Relaxed structures: Sb(0001) on Al2O3(01−12) (corundum structure)

The metal film is strained to fit the substrate, and the learned potential PET-MAD placed it. DFT then relaxed the substrate's upper half and the film's two nearest planes, with the rest of the film rigid.

The strained film alone (36 Sb atoms), relaxed in r2SCAN+rVV10:
36
Lattice="4.7521 5.1205 0 -9.5042 10.241 0 0 0 32.025" pbc="T T F"
Sb -0.236 5.151 17.249
Sb 3.735 5.959 17.218
Sb -6.566 11.975 17.227
Sb -3.394 8.514 17.299
Sb 0.521 9.407 17.274
Sb -2.558 12.808 17.27
Sb -1.886 3.356 18.712
Sb 2.076 4.212 18.73
Sb -8.207 10.194 18.723
Sb -4.259 11.058 18.735
Sb -5.044 6.763 18.814
Sb -1.085 7.612 18.799
Sb 0.543 2.127 21.168
Sb -2.625 5.541 21.168
Sb 1.335 6.395 21.168
Sb -5.793 8.955 21.168
Sb -1.833 9.808 21.168
Sb -5.001 13.222 21.168
Sb -0.249 4.688 22.678
Sb 3.711 5.541 22.678
Sb -3.417 8.101 22.678
Sb 0.543 8.955 22.678
Sb -6.585 11.515 22.678
Sb -2.625 12.368 22.678
Sb -1.833 2.981 24.949
Sb 2.127 3.834 24.949
Sb -5.001 6.395 24.949
Sb -1.041 7.248 24.949
Sb -8.169 9.808 24.949
Sb -4.209 10.662 24.949
Sb 0.543 2.127 26.46
Sb -2.625 5.541 26.46
Sb 1.335 6.395 26.46
Sb -5.793 8.955 26.46
Sb -1.833 9.808 26.46
Sb -5.001 13.222 26.46

The substrate's slab alone (48 Al and 72 O atoms), relaxed in r2SCAN+rVV10:
120
Lattice="4.7521 5.1205 0 -9.5042 10.241 0 0 0 32.025" pbc="T T F"
O 0.765 1.453 5.5
O -3.142 4.013 5.5
O 1.61 4.013 5.5
O -3.987 6.573 5.5
O 0.765 6.573 5.5
O -7.894 9.133 5.5
O -3.142 9.133 5.5
O -3.987 11.694 5.5
Al 0.134 3.12 5.905
Al -2.511 5.68 5.905
Al 2.241 5.68 5.905
Al -4.618 8.24 5.905
Al 0.134 8.24 5.905
Al -7.263 10.8 5.905
Al -2.511 10.8 5.905
Al -4.618 13.361 5.905
O -1.447 2.035 6.42
O -0.93 4.595 6.42
O 3.822 4.595 6.42
O -6.199 7.155 6.42
O -1.447 7.155 6.42
O -5.682 9.716 6.42
O -0.93 9.716 6.42
O -6.199 12.276 6.42
Al -0.016 0.916 7.186
Al -2.361 3.477 7.186
Al 2.391 3.477 7.186
Al -4.768 6.037 7.186
Al -0.016 6.037 7.186
Al -7.113 8.597 7.186
Al -2.361 8.597 7.186
Al -4.768 11.157 7.186
O 0.733 2.736 7.635
O -3.11 5.297 7.635
O 1.642 5.297 7.635
O -4.019 7.857 7.635
O 0.733 7.857 7.635
O -7.862 10.417 7.635
O -3.11 10.417 7.635
O -4.019 12.977 7.635
O -0.738 1.002 8.912
O -1.639 3.562 8.912
O 3.113 3.562 8.912
O -5.49 6.122 8.912
O -0.738 6.122 8.912
O -6.391 8.683 8.912
O -1.639 8.683 8.912
O -5.49 11.243 8.912
Al 0.002 2.791 9.304
Al -2.378 5.351 9.304
Al 2.374 5.351 9.304
Al -4.75 7.911 9.304
Al 0.002 7.911 9.304
Al -7.13 10.471 9.304
Al -2.378 10.471 9.304
Al -4.75 13.032 9.304
O 1.456 1.672 9.998
O -3.832 4.233 9.998
O 0.92 4.233 9.998
O -3.296 6.793 9.998
O 1.456 6.793 9.998
O -8.584 9.353 9.998
O -3.832 9.353 9.998
O -3.296 11.913 9.998
Al 0.002 0.554 10.691
Al -2.378 3.115 10.691
Al 2.374 3.115 10.691
Al -4.75 5.675 10.691
Al 0.002 5.675 10.691
Al -7.13 8.235 10.691
Al -2.378 8.235 10.691
Al -4.75 10.795 10.691
O -0.738 2.343 11.082
O -1.639 4.903 11.082
O 3.113 4.903 11.082
O -5.49 7.463 11.082
O -0.738 7.463 11.082
O -6.391 10.024 11.082
O -1.639 10.024 11.082
O -5.49 12.584 11.082
O 1.643 3.169 12.359
O -4.02 5.729 12.359
O 0.732 5.729 12.359
O -3.109 8.289 12.359
O 1.643 8.289 12.359
O -8.772 10.85 12.359
O -4.02 10.85 12.359
O -3.109 13.41 12.359
Al -0.016 2.429 12.808
Al -2.361 4.989 12.808
Al 2.391 4.989 12.808
Al -4.768 7.549 12.808
Al -0.016 7.549 12.808
Al -7.113 10.109 12.808
Al -2.361 10.109 12.808
Al -4.768 12.67 12.808
O -0.93 3.87 13.573
O -1.447 6.431 13.573
O 3.305 6.431 13.573
O -5.682 8.991 13.573
O -0.93 8.991 13.573
O -6.199 11.551 13.573
O -1.447 11.551 13.573
O -5.682 14.111 13.573
Al 0.134 0.226 14.088
Al -2.511 2.786 14.088
Al 2.241 2.786 14.088
Al -4.618 5.346 14.088
Al 0.134 5.346 14.088
Al -7.263 7.906 14.088
Al -2.511 7.906 14.088
Al -4.618 10.467 14.088
O 0.765 1.893 14.493
O -3.142 4.453 14.493
O 1.61 4.453 14.493
O -3.987 7.013 14.493
O 0.765 7.013 14.493
O -7.894 9.574 14.493
O -3.142 9.574 14.493
O -3.987 12.134 14.493

The strained film alone (36 Sb atoms), relaxed in r2SCAN+rVV10:
36
Lattice="4.7521 5.1205 0 -9.5042 10.241 0 0 0 32.025" pbc="T T F"
Sb -0.91 1.164 16.346
Sb -4.078 4.577 16.346
Sb -0.118 5.431 16.346
Sb -7.246 7.991 16.346
Sb -3.286 8.845 16.346
Sb -6.454 12.258 16.346
Sb -1.759 3.64 17.844
Sb 2.201 4.493 17.844
Sb -4.927 7.054 17.844
Sb -0.967 7.907 17.844
Sb -8.095 10.467 17.844
Sb -4.135 11.321 17.844
Sb 0.575 2.45 20.306
Sb -2.593 5.863 20.306
Sb 1.367 6.717 20.306
Sb -5.761 9.277 20.306
Sb -1.801 10.13 20.306
Sb -4.969 13.544 20.306
Sb -0.217 5.01 21.817
Sb 3.743 5.863 21.817
Sb -3.385 8.424 21.817
Sb 0.575 9.277 21.817
Sb -6.553 11.837 21.817
Sb -2.593 12.691 21.817
Sb -1.801 3.303 24.088
Sb 2.159 4.157 24.088
Sb -4.969 6.717 24.088
Sb -1.009 7.57 24.088
Sb -8.137 10.13 24.088
Sb -4.177 10.984 24.088
Sb 0.575 2.45 25.598
Sb -2.593 5.863 25.598
Sb 1.367 6.717 25.598
Sb -5.761 9.277 25.598
Sb -1.801 10.13 25.598
Sb -4.969 13.544 25.598
